Relaxed surfaces of N3Hf4Mg36Bi (P-3m1)

Miller indices refer to the conventional cell with roughly a = 3.2 Å, c = 105.0 Å. A slab's termination, or an adsorbate's site, needn't be the most stable one. Unless it was free, the lattice is the bulk crystal's, which may come from another functional.

A (0001) slab (1 Bi, 4 Hf, 36 Mg and 3 N atoms), relaxed in RPBE with the first 40 atoms held:
44
Lattice="3.2526 0 0 -1.6263 2.8168 0 0 0 119.2251" pbc="T T F"
Mg 0 1.878 12.68
Mg 1.626 0.939 15.279
Mg 0 1.878 17.879
Mg 1.626 0.939 20.474
Mg 0 1.878 23.073
Mg 1.626 0.939 25.67
Mg 0 1.878 28.267
Mg 1.626 0.939 30.868
Mg 0 1.878 33.469
Mg 1.626 0.939 36.071
Mg 0 1.878 38.675
Mg 1.626 0.939 41.277
Mg 0 1.878 43.877
Mg 1.626 0.939 46.475
Mg 0 1.878 49.066
Mg 1.626 0.939 51.704
Hf 0 0 54.269
N 0 1.878 55.565
Hf 1.626 0.939 56.82
N 0 0 58.179
Hf 0 1.878 59.538
N 1.626 0.939 60.793
Hf 0 0 62.089
Mg 0 1.878 64.654
Mg 1.626 0.939 67.292
Mg 0 1.878 69.883
Mg 1.626 0.939 72.481
Mg 0 1.878 75.081
Mg 1.626 0.939 77.683
Mg 0 1.878 80.287
Mg 1.626 0.939 82.889
Mg 0 1.878 85.49
Mg 1.626 0.939 88.091
Mg 0 1.878 90.688
Mg 1.626 0.939 93.285
Mg 0 1.878 95.884
Mg 1.626 0.939 98.479
Mg 0 1.878 101.079
Mg 1.626 0.939 103.678
Mg 0 1.878 106.278
Mg 0 1.878 7.453
Mg 1.626 0.939 10.088
Mg 1.626 0.939 108.871
Bi 0 0 111.478

A (0001) slab with Cl added as an adsorbate (3 Bi, 1 Cl, 12 Hf, 108 Mg and 9 N atoms), relaxed in RPBE with the first 126 atoms held:
133
Lattice="0 5.6336 0 -4.8788 2.8168 0 0 0 119.2251" pbc="T T F"
Bi 0 0 6.497
Bi -1.626 2.817 6.497
Bi -3.253 5.634 6.497
Mg -1.626 0.939 9.104
Mg -3.253 3.756 9.104
Mg 0 3.756 9.104
Mg -3.253 1.878 11.698
Mg 0 1.878 11.698
Mg -1.626 4.695 11.698
Mg -1.626 0.939 14.297
Mg -3.253 3.756 14.297
Mg 0 3.756 14.297
Mg -3.253 1.878 16.896
Mg 0 1.878 16.896
Mg -1.626 4.695 16.896
Mg -1.626 0.939 19.496
Mg -3.253 3.756 19.496
Mg 0 3.756 19.496
Mg -3.253 1.878 22.091
Mg 0 1.878 22.091
Mg -1.626 4.695 22.091
Mg -1.626 0.939 24.69
Mg -3.253 3.756 24.69
Mg 0 3.756 24.69
Mg -3.253 1.878 27.287
Mg 0 1.878 27.287
Mg -1.626 4.695 27.287
Mg -1.626 0.939 29.885
Mg -3.253 3.756 29.885
Mg 0 3.756 29.885
Mg -3.253 1.878 32.485
Mg 0 1.878 32.485
Mg -1.626 4.695 32.485
Mg -1.626 0.939 35.086
Mg -3.253 3.756 35.086
Mg 0 3.756 35.086
Mg -3.253 1.878 37.688
Mg 0 1.878 37.688
Mg -1.626 4.695 37.688
Mg -1.626 0.939 40.292
Mg -3.253 3.756 40.292
Mg 0 3.756 40.292
Mg -3.253 1.878 42.894
Mg 0 1.878 42.894
Mg -1.626 4.695 42.894
Mg -1.626 0.939 45.494
Mg -3.253 3.756 45.494
Mg 0 3.756 45.494
Mg -3.253 1.878 48.092
Mg 0 1.878 48.092
Mg -1.626 4.695 48.092
Mg -1.626 0.939 50.683
Mg -3.253 3.756 50.683
Mg 0 3.756 50.683
Mg -3.253 1.878 53.321
Mg 0 1.878 53.321
Mg -1.626 4.695 53.321
Hf 0 0 55.886
Hf -1.626 2.817 55.886
Hf -3.253 5.634 55.886
N -1.626 0.939 57.182
N -3.253 3.756 57.182
N 0 3.756 57.182
Hf -3.253 1.878 58.437
Hf 0 1.878 58.437
Hf -1.626 4.695 58.437
N 0 0 59.796
N -1.626 2.817 59.796
N -3.253 5.634 59.796
Hf -1.626 0.939 61.155
Hf -3.253 3.756 61.155
Hf 0 3.756 61.155
N -3.253 1.878 62.41
N 0 1.878 62.41
N -1.626 4.695 62.41
Hf 0 0 63.706
Hf -1.626 2.817 63.706
Hf -3.253 5.634 63.706
Mg -1.626 0.939 66.271
Mg -3.253 3.756 66.271
Mg 0 3.756 66.271
Mg -3.253 1.878 68.909
Mg 0 1.878 68.909
Mg -1.626 4.695 68.909
Mg -1.626 0.939 71.5
Mg -3.253 3.756 71.5
Mg 0 3.756 71.5
Mg -3.253 1.878 74.098
Mg 0 1.878 74.098
Mg -1.626 4.695 74.098
Mg -1.626 0.939 76.698
Mg -3.253 3.756 76.698
Mg 0 3.756 76.698
Mg -3.253 1.878 79.3
Mg 0 1.878 79.3
Mg -1.626 4.695 79.3
Mg -1.626 0.939 81.904
Mg -3.253 3.756 81.904
Mg 0 3.756 81.904
Mg -3.253 1.878 84.506
Mg 0 1.878 84.506
Mg -1.626 4.695 84.506
Mg -1.626 0.939 87.107
Mg -3.253 3.756 87.107
Mg 0 3.756 87.107
Mg -3.253 1.878 89.708
Mg 0 1.878 89.708
Mg -1.626 4.695 89.708
Mg -1.626 0.939 92.305
Mg -3.253 3.756 92.305
Mg 0 3.756 92.305
Mg -3.253 1.878 94.902
Mg 0 1.878 94.902
Mg -1.626 4.695 94.902
Mg -1.626 0.939 97.501
Mg -3.253 3.756 97.501
Mg 0 3.756 97.501
Mg -3.253 1.878 100.096
Mg 0 1.878 100.096
Mg -1.626 4.695 100.096
Mg -1.626 0.939 102.696
Mg -3.253 3.756 102.696
Mg 0 3.756 102.696
Mg -3.253 1.878 105.295
Mg 0 1.878 105.295
Mg -1.626 4.695 105.295
Mg -1.618 0.934 107.93
Mg -3.259 3.751 107.93
Mg 0 3.764 107.93
Mg -3.237 1.869 110.545
Mg -4.878 4.711 110.545
Mg -1.64 4.686 110.545
Cl -4.877 2.816 112.359

A (0001) slab with Cl added as an adsorbate (3 Bi, 1 Cl, 12 Hf, 108 Mg and 9 N atoms), relaxed in RPBE with the first 126 atoms held:
133
Lattice="0 5.6336 0 -4.8788 2.8168 0 0 0 119.2251" pbc="T T F"
Bi 0 0 6.497
Bi -1.626 2.817 6.497
Bi -3.253 5.634 6.497
Mg -1.626 0.939 9.104
Mg -3.253 3.756 9.104
Mg 0 3.756 9.104
Mg -3.253 1.878 11.698
Mg 0 1.878 11.698
Mg -1.626 4.695 11.698
Mg -1.626 0.939 14.297
Mg -3.253 3.756 14.297
Mg 0 3.756 14.297
Mg -3.253 1.878 16.896
Mg 0 1.878 16.896
Mg -1.626 4.695 16.896
Mg -1.626 0.939 19.496
Mg -3.253 3.756 19.496
Mg 0 3.756 19.496
Mg -3.253 1.878 22.091
Mg 0 1.878 22.091
Mg -1.626 4.695 22.091
Mg -1.626 0.939 24.69
Mg -3.253 3.756 24.69
Mg 0 3.756 24.69
Mg -3.253 1.878 27.287
Mg 0 1.878 27.287
Mg -1.626 4.695 27.287
Mg -1.626 0.939 29.885
Mg -3.253 3.756 29.885
Mg 0 3.756 29.885
Mg -3.253 1.878 32.485
Mg 0 1.878 32.485
Mg -1.626 4.695 32.485
Mg -1.626 0.939 35.086
Mg -3.253 3.756 35.086
Mg 0 3.756 35.086
Mg -3.253 1.878 37.688
Mg 0 1.878 37.688
Mg -1.626 4.695 37.688
Mg -1.626 0.939 40.292
Mg -3.253 3.756 40.292
Mg 0 3.756 40.292
Mg -3.253 1.878 42.894
Mg 0 1.878 42.894
Mg -1.626 4.695 42.894
Mg -1.626 0.939 45.494
Mg -3.253 3.756 45.494
Mg 0 3.756 45.494
Mg -3.253 1.878 48.092
Mg 0 1.878 48.092
Mg -1.626 4.695 48.092
Mg -1.626 0.939 50.683
Mg -3.253 3.756 50.683
Mg 0 3.756 50.683
Mg -3.253 1.878 53.321
Mg 0 1.878 53.321
Mg -1.626 4.695 53.321
Hf 0 0 55.886
Hf -1.626 2.817 55.886
Hf -3.253 5.634 55.886
N -1.626 0.939 57.182
N -3.253 3.756 57.182
N 0 3.756 57.182
Hf -3.253 1.878 58.437
Hf 0 1.878 58.437
Hf -1.626 4.695 58.437
N 0 0 59.796
N -1.626 2.817 59.796
N -3.253 5.634 59.796
Hf -1.626 0.939 61.155
Hf -3.253 3.756 61.155
Hf 0 3.756 61.155
N -3.253 1.878 62.41
N 0 1.878 62.41
N -1.626 4.695 62.41
Hf 0 0 63.706
Hf -1.626 2.817 63.706
Hf -3.253 5.634 63.706
Mg -1.626 0.939 66.271
Mg -3.253 3.756 66.271
Mg 0 3.756 66.271
Mg -3.253 1.878 68.909
Mg 0 1.878 68.909
Mg -1.626 4.695 68.909
Mg -1.626 0.939 71.5
Mg -3.253 3.756 71.5
Mg 0 3.756 71.5
Mg -3.253 1.878 74.098
Mg 0 1.878 74.098
Mg -1.626 4.695 74.098
Mg -1.626 0.939 76.698
Mg -3.253 3.756 76.698
Mg 0 3.756 76.698
Mg -3.253 1.878 79.3
Mg 0 1.878 79.3
Mg -1.626 4.695 79.3
Mg -1.626 0.939 81.904
Mg -3.253 3.756 81.904
Mg 0 3.756 81.904
Mg -3.253 1.878 84.506
Mg 0 1.878 84.506
Mg -1.626 4.695 84.506
Mg -1.626 0.939 87.107
Mg -3.253 3.756 87.107
Mg 0 3.756 87.107
Mg -3.253 1.878 89.708
Mg 0 1.878 89.708
Mg -1.626 4.695 89.708
Mg -1.626 0.939 92.305
Mg -3.253 3.756 92.305
Mg 0 3.756 92.305
Mg -3.253 1.878 94.902
Mg 0 1.878 94.902
Mg -1.626 4.695 94.902
Mg -1.626 0.939 97.501
Mg -3.253 3.756 97.501
Mg 0 3.756 97.501
Mg -3.253 1.878 100.096
Mg 0 1.878 100.096
Mg -1.626 4.695 100.096
Mg -1.626 0.939 102.696
Mg -3.253 3.756 102.696
Mg 0 3.756 102.696
Mg -3.253 1.878 105.295
Mg 0 1.878 105.295
Mg -1.626 4.695 105.295
Mg -1.622 0.941 107.943
Mg -3.256 3.758 107.943
Mg 0 3.751 107.943
Mg -3.253 1.878 110.55
Mg 0 1.878 110.602
Mg -1.626 4.695 110.55
Cl 0 1.878 112.893

A (0001) slab with OH added as an adsorbate (3 Bi, 1 H, 12 Hf, 108 Mg, 9 N and 1 O atoms), relaxed in RPBE with the first 126 atoms held:
134
Lattice="0 5.6336 0 -4.8788 2.8168 0 0 0 119.2251" pbc="T T F"
Bi 0 0 6.497
Bi -1.626 2.817 6.497
Bi -3.253 5.634 6.497
Mg -1.626 0.939 9.104
Mg -3.253 3.756 9.104
Mg 0 3.756 9.104
Mg -3.253 1.878 11.698
Mg 0 1.878 11.698
Mg -1.626 4.695 11.698
Mg -1.626 0.939 14.297
Mg -3.253 3.756 14.297
Mg 0 3.756 14.297
Mg -3.253 1.878 16.896
Mg 0 1.878 16.896
Mg -1.626 4.695 16.896
Mg -1.626 0.939 19.496
Mg -3.253 3.756 19.496
Mg 0 3.756 19.496
Mg -3.253 1.878 22.091
Mg 0 1.878 22.091
Mg -1.626 4.695 22.091
Mg -1.626 0.939 24.69
Mg -3.253 3.756 24.69
Mg 0 3.756 24.69
Mg -3.253 1.878 27.287
Mg 0 1.878 27.287
Mg -1.626 4.695 27.287
Mg -1.626 0.939 29.885
Mg -3.253 3.756 29.885
Mg 0 3.756 29.885
Mg -3.253 1.878 32.485
Mg 0 1.878 32.485
Mg -1.626 4.695 32.485
Mg -1.626 0.939 35.086
Mg -3.253 3.756 35.086
Mg 0 3.756 35.086
Mg -3.253 1.878 37.688
Mg 0 1.878 37.688
Mg -1.626 4.695 37.688
Mg -1.626 0.939 40.292
Mg -3.253 3.756 40.292
Mg 0 3.756 40.292
Mg -3.253 1.878 42.894
Mg 0 1.878 42.894
Mg -1.626 4.695 42.894
Mg -1.626 0.939 45.494
Mg -3.253 3.756 45.494
Mg 0 3.756 45.494
Mg -3.253 1.878 48.092
Mg 0 1.878 48.092
Mg -1.626 4.695 48.092
Mg -1.626 0.939 50.683
Mg -3.253 3.756 50.683
Mg 0 3.756 50.683
Mg -3.253 1.878 53.321
Mg 0 1.878 53.321
Mg -1.626 4.695 53.321
Hf 0 0 55.886
Hf -1.626 2.817 55.886
Hf -3.253 5.634 55.886
N -1.626 0.939 57.182
N -3.253 3.756 57.182
N 0 3.756 57.182
Hf -3.253 1.878 58.437
Hf 0 1.878 58.437
Hf -1.626 4.695 58.437
N 0 0 59.796
N -1.626 2.817 59.796
N -3.253 5.634 59.796
Hf -1.626 0.939 61.155
Hf -3.253 3.756 61.155
Hf 0 3.756 61.155
N -3.253 1.878 62.41
N 0 1.878 62.41
N -1.626 4.695 62.41
Hf 0 0 63.706
Hf -1.626 2.817 63.706
Hf -3.253 5.634 63.706
Mg -1.626 0.939 66.271
Mg -3.253 3.756 66.271
Mg 0 3.756 66.271
Mg -3.253 1.878 68.909
Mg 0 1.878 68.909
Mg -1.626 4.695 68.909
Mg -1.626 0.939 71.5
Mg -3.253 3.756 71.5
Mg 0 3.756 71.5
Mg -3.253 1.878 74.098
Mg 0 1.878 74.098
Mg -1.626 4.695 74.098
Mg -1.626 0.939 76.698
Mg -3.253 3.756 76.698
Mg 0 3.756 76.698
Mg -3.253 1.878 79.3
Mg 0 1.878 79.3
Mg -1.626 4.695 79.3
Mg -1.626 0.939 81.904
Mg -3.253 3.756 81.904
Mg 0 3.756 81.904
Mg -3.253 1.878 84.506
Mg 0 1.878 84.506
Mg -1.626 4.695 84.506
Mg -1.626 0.939 87.107
Mg -3.253 3.756 87.107
Mg 0 3.756 87.107
Mg -3.253 1.878 89.708
Mg 0 1.878 89.708
Mg -1.626 4.695 89.708
Mg -1.626 0.939 92.305
Mg -3.253 3.756 92.305
Mg 0 3.756 92.305
Mg -3.253 1.878 94.902
Mg 0 1.878 94.902
Mg -1.626 4.695 94.902
Mg -1.626 0.939 97.501
Mg -3.253 3.756 97.501
Mg 0 3.756 97.501
Mg -3.253 1.878 100.096
Mg 0 1.878 100.096
Mg -1.626 4.695 100.096
Mg -1.626 0.939 102.696
Mg -3.253 3.756 102.696
Mg 0 3.756 102.696
Mg -3.253 1.878 105.295
Mg 0 1.878 105.295
Mg -1.626 4.695 105.295
Mg -1.626 0.939 107.874
Mg -3.253 3.756 107.968
Mg 0 3.756 107.968
Mg -3.246 1.876 110.565
Mg -0.007 1.874 110.566
Mg -1.627 4.703 110.566
O -1.627 0.94 111.563
H -1.627 0.94 112.537

A (0001) slab with OH added as an adsorbate (3 Bi, 1 H, 12 Hf, 108 Mg, 9 N and 1 O atoms), relaxed in RPBE with the first 126 atoms held:
134
Lattice="0 5.6336 0 -4.8788 2.8168 0 0 0 119.2251" pbc="T T F"
Bi 0 0 6.497
Bi -1.626 2.817 6.497
Bi -3.253 5.634 6.497
Mg -1.626 0.939 9.104
Mg -3.253 3.756 9.104
Mg 0 3.756 9.104
Mg -3.253 1.878 11.698
Mg 0 1.878 11.698
Mg -1.626 4.695 11.698
Mg -1.626 0.939 14.297
Mg -3.253 3.756 14.297
Mg 0 3.756 14.297
Mg -3.253 1.878 16.896
Mg 0 1.878 16.896
Mg -1.626 4.695 16.896
Mg -1.626 0.939 19.496
Mg -3.253 3.756 19.496
Mg 0 3.756 19.496
Mg -3.253 1.878 22.091
Mg 0 1.878 22.091
Mg -1.626 4.695 22.091
Mg -1.626 0.939 24.69
Mg -3.253 3.756 24.69
Mg 0 3.756 24.69
Mg -3.253 1.878 27.287
Mg 0 1.878 27.287
Mg -1.626 4.695 27.287
Mg -1.626 0.939 29.885
Mg -3.253 3.756 29.885
Mg 0 3.756 29.885
Mg -3.253 1.878 32.485
Mg 0 1.878 32.485
Mg -1.626 4.695 32.485
Mg -1.626 0.939 35.086
Mg -3.253 3.756 35.086
Mg 0 3.756 35.086
Mg -3.253 1.878 37.688
Mg 0 1.878 37.688
Mg -1.626 4.695 37.688
Mg -1.626 0.939 40.292
Mg -3.253 3.756 40.292
Mg 0 3.756 40.292
Mg -3.253 1.878 42.894
Mg 0 1.878 42.894
Mg -1.626 4.695 42.894
Mg -1.626 0.939 45.494
Mg -3.253 3.756 45.494
Mg 0 3.756 45.494
Mg -3.253 1.878 48.092
Mg 0 1.878 48.092
Mg -1.626 4.695 48.092
Mg -1.626 0.939 50.683
Mg -3.253 3.756 50.683
Mg 0 3.756 50.683
Mg -3.253 1.878 53.321
Mg 0 1.878 53.321
Mg -1.626 4.695 53.321
Hf 0 0 55.886
Hf -1.626 2.817 55.886
Hf -3.253 5.634 55.886
N -1.626 0.939 57.182
N -3.253 3.756 57.182
N 0 3.756 57.182
Hf -3.253 1.878 58.437
Hf 0 1.878 58.437
Hf -1.626 4.695 58.437
N 0 0 59.796
N -1.626 2.817 59.796
N -3.253 5.634 59.796
Hf -1.626 0.939 61.155
Hf -3.253 3.756 61.155
Hf 0 3.756 61.155
N -3.253 1.878 62.41
N 0 1.878 62.41
N -1.626 4.695 62.41
Hf 0 0 63.706
Hf -1.626 2.817 63.706
Hf -3.253 5.634 63.706
Mg -1.626 0.939 66.271
Mg -3.253 3.756 66.271
Mg 0 3.756 66.271
Mg -3.253 1.878 68.909
Mg 0 1.878 68.909
Mg -1.626 4.695 68.909
Mg -1.626 0.939 71.5
Mg -3.253 3.756 71.5
Mg 0 3.756 71.5
Mg -3.253 1.878 74.098
Mg 0 1.878 74.098
Mg -1.626 4.695 74.098
Mg -1.626 0.939 76.698
Mg -3.253 3.756 76.698
Mg 0 3.756 76.698
Mg -3.253 1.878 79.3
Mg 0 1.878 79.3
Mg -1.626 4.695 79.3
Mg -1.626 0.939 81.904
Mg -3.253 3.756 81.904
Mg 0 3.756 81.904
Mg -3.253 1.878 84.506
Mg 0 1.878 84.506
Mg -1.626 4.695 84.506
Mg -1.626 0.939 87.107
Mg -3.253 3.756 87.107
Mg 0 3.756 87.107
Mg -3.253 1.878 89.708
Mg 0 1.878 89.708
Mg -1.626 4.695 89.708
Mg -1.626 0.939 92.305
Mg -3.253 3.756 92.305
Mg 0 3.756 92.305
Mg -3.253 1.878 94.902
Mg 0 1.878 94.902
Mg -1.626 4.695 94.902
Mg -1.626 0.939 97.501
Mg -3.253 3.756 97.501
Mg 0 3.756 97.501
Mg -3.253 1.878 100.096
Mg 0 1.878 100.096
Mg -1.626 4.695 100.096
Mg -1.626 0.939 102.696
Mg -3.253 3.756 102.696
Mg 0 3.756 102.696
Mg -3.253 1.878 105.295
Mg 0 1.878 105.295
Mg -1.626 4.695 105.295
Mg -1.626 0.939 107.93
Mg -3.252 3.756 107.93
Mg 0 3.756 107.93
Mg -3.27 1.888 110.57
Mg -4.878 4.675 110.571
Mg -1.608 4.704 110.571
O -4.878 2.817 111.595
H -4.878 2.817 112.569
